Relaxed surfaces of ZnCa4O5 (R-3m)

Miller indices refer to the conventional cell with roughly a = 3.3 Å, c = 40.7 Å. A slab's termination, or an adsorbate's site, needn't be the most stable one. Unless it was free, the lattice is the bulk crystal's, which may come from another functional.

A (1 0 -1 10) slab (20 Ca, 25 O and 5 Zn atoms), relaxed in r2SCAN+rVV10:
50
Lattice="3.316 0 0 0 16.4208 0 0 0 24.5811" pbc="T T F"
Ca 1.658 1.469 7.549
O 0 3.178 7.534
Ca 1.658 4.892 7.499
O 0 6.61 7.537
Ca 1.658 8.325 7.542
O 0 16.189 7.645
O 0 10.014 7.69
Ca 1.658 14.512 7.713
O 0 12.89 7.914
Zn 1.658 11.48 7.973
O 1.658 1.484 9.898
Ca 0 3.184 9.874
O 1.658 4.875 9.856
Ca 0 6.565 9.88
O 1.658 8.244 9.911
Ca 0 9.921 9.976
O 1.658 11.582 10.022
Ca 0 16.217 9.99
Zn 0 13.117 10.059
O 1.658 14.574 10.068
O 0 3.173 12.242
O 0 13.269 12.227
Ca 1.658 1.477 12.279
Ca 1.658 4.86 12.261
O 0 6.536 12.291
Ca 1.658 8.213 12.32
O 0 9.899 12.339
Ca 1.658 11.596 12.302
Zn 1.658 14.747 12.291
O 0 16.225 12.354
O 1.658 14.92 14.513
Zn 0 16.377 14.522
O 1.658 1.49 14.56
Ca 0 3.152 14.605
Ca 0 13.276 14.591
O 1.658 4.828 14.67
Ca 0 6.508 14.701
O 1.658 8.198 14.725
Ca 0 9.889 14.707
O 1.658 11.589 14.683
Zn 1.658 1.592 16.608
O 0 0.183 16.667
O 0 3.059 16.891
O 0 13.304 16.936
Ca 1.658 14.981 16.868
Ca 1.658 4.748 17.039
O 0 6.463 17.044
O 0 9.894 17.047
Ca 1.658 11.604 17.032
Ca 1.658 8.181 17.082

A (10-17) slab (32 Ca, 40 O and 8 Zn atoms), relaxed in r2SCAN+rVV10:
80
Lattice="6.632 0 0 -1.658 14.9302 0 0 0 25.2851" pbc="T T F"
Ca 3.316 3.066 8.088
Ca 0 3.344 8.136
O 1.568 1.663 8.169
O 5.063 1.664 8.171
Zn -0.001 0.659 8.32
O 1.686 4.832 8.332
O 4.947 4.832 8.332
Ca 3.316 6.444 8.515
Ca 0.001 6.495 8.519
O 1.657 8.107 8.767
O 4.975 8.104 8.767
Ca 3.32 9.745 8.97
Ca -0.005 9.754 8.975
O 1.658 11.378 9.255
O 4.973 11.384 9.251
Ca 0.053 13.023 9.493
Ca 3.262 13.021 9.491
O 4.973 14.437 9.773
O 1.657 14.714 9.93
Zn 1.896 1.345 10.206
Zn 4.73 1.341 10.204
O 0.003 2.845 10.488
O 3.316 2.822 10.462
Ca 1.669 4.43 10.668
Ca 4.965 4.428 10.668
O 0 6.101 10.826
O 3.317 6.095 10.88
Ca 1.664 7.752 11.093
Ca 4.968 7.752 11.095
O -0.001 9.403 11.32
O 3.317 9.402 11.32
Ca 1.66 11.037 11.595
Ca 4.972 11.054 11.573
O 0.007 12.699 11.825
O 3.308 12.7 11.824
Ca 4.973 14.367 12.037
Ca 1.657 14.356 12.128
O 1.64 1.107 12.276
O 4.99 1.107 12.275
Zn -0.001 2.515 12.507
Zn 3.317 2.641 12.778
O 1.676 4.049 13.009
O 4.958 4.048 13.01
Ca 0.001 5.729 13.157
Ca 3.317 5.719 13.248
O 1.651 7.387 13.46
O 4.982 7.386 13.461
Ca -0.002 9.049 13.69
Ca 3.318 9.032 13.712
O 1.659 10.683 13.965
O 4.973 10.684 13.965
Ca -0.006 12.334 14.192
Ca 3.322 12.334 14.19
O 4.973 13.99 14.405
O 1.658 13.985 14.459
Ca 1.647 0.726 14.617
Ca 4.983 0.728 14.617
O 0 2.333 14.823
O 3.313 2.31 14.797
Zn 1.42 3.81 15.079
Zn 5.218 3.815 15.081
O 0.001 5.372 15.355
O 3.317 5.648 15.512
Ca 1.605 7.063 15.792
Ca 5.028 7.065 15.795
O 0 8.707 16.031
O 3.317 8.701 16.034
Ca 1.663 10.331 16.31
Ca 4.97 10.341 16.316
O 0.001 11.979 16.518
O 3.315 11.981 16.518
Ca 1.657 13.591 16.766
Ca 4.974 13.642 16.77
O 1.63 0.323 16.953
O 5.001 0.323 16.953
Zn 3.317 4.496 16.965
Ca 3.316 1.811 17.149
O 1.748 3.492 17.116
O 4.885 3.492 17.115
Ca 0 2.09 17.197

A (1 0 -1 10) slab (32 Ca, 40 O and 8 Zn atoms), relaxed in r2SCAN+rVV10 with the first 28 atoms held:
80
Lattice="3.316 0 0 0 16.4208 0 0 0 31.581" pbc="T T F"
Ca 1.658 4.846 12.325
Ca 1.658 1.465 12.395
O 0 3.156 12.359
O 0 16.23 12.404
Ca 0 13.282 14.52
O 1.658 14.937 14.51
Zn 0 0 14.624
O 1.658 8.21 14.624
Ca 0 9.901 14.589
O 1.658 11.591 14.555
O 1.658 1.483 14.738
Ca 0 3.139 14.728
O 1.658 4.83 14.693
Ca 0 6.52 14.659
O 0 0.191 16.843
Ca 1.658 11.575 16.922
O 0 13.265 16.888
Ca 1.658 14.956 16.853
Zn 1.658 1.674 16.957
O 0 6.504 17.026
Ca 1.658 8.194 16.992
O 0 9.884 16.957
O 0 3.157 17.071
Ca 1.658 4.813 17.061
Ca 0 0.209 19.186
O 1.658 1.865 19.177
O 1.658 14.939 19.222
Ca 0 13.249 19.256
Ca 1.658 4.866 7.535
O 0 6.581 7.54
Ca 1.658 8.3 7.511
Ca 1.658 1.473 7.61
O 0 3.167 7.598
O 0 10.003 7.634
Ca 1.658 14.53 7.72
O 0 16.207 7.686
Zn 1.658 11.48 7.918
O 0 12.901 7.878
Ca 0 3.172 9.95
O 1.658 4.857 9.9
Ca 0 6.543 9.882
O 1.658 8.232 9.871
Ca 0 9.915 9.915
O 1.658 1.486 9.979
O 1.658 11.583 9.958
Zn 0 13.125 10.019
Ca 0 16.227 10.035
O 1.658 14.58 10.065
Ca 1.658 11.604 12.221
O 0 13.28 12.187
O 0 6.525 12.284
Ca 1.658 8.209 12.259
O 0 9.899 12.258
Zn 1.658 14.765 12.298
Zn 0 3.33 19.283
O 1.658 8.196 19.323
Ca 0 9.886 19.322
O 1.658 11.57 19.297
O 1.658 4.815 19.394
Ca 0 6.491 19.36
Ca 1.658 1.868 21.546
O 0 3.515 21.516
O 0 0.188 21.602
Zn 1.658 4.97 21.562
O 0 6.512 21.623
Ca 1.658 14.923 21.631
Ca 1.658 8.18 21.666
O 0 9.863 21.71
Ca 1.658 11.552 21.699
O 0 13.238 21.681
O 1.658 5.194 23.703
Zn 0 6.615 23.663
O 1.658 1.888 23.895
Ca 0 3.565 23.861
O 1.658 8.092 23.947
Ca 0 0.201 23.971
O 1.658 11.513 24.041
Ca 0 13.229 24.046
O 1.658 14.928 23.983
Ca 0 9.795 24.07
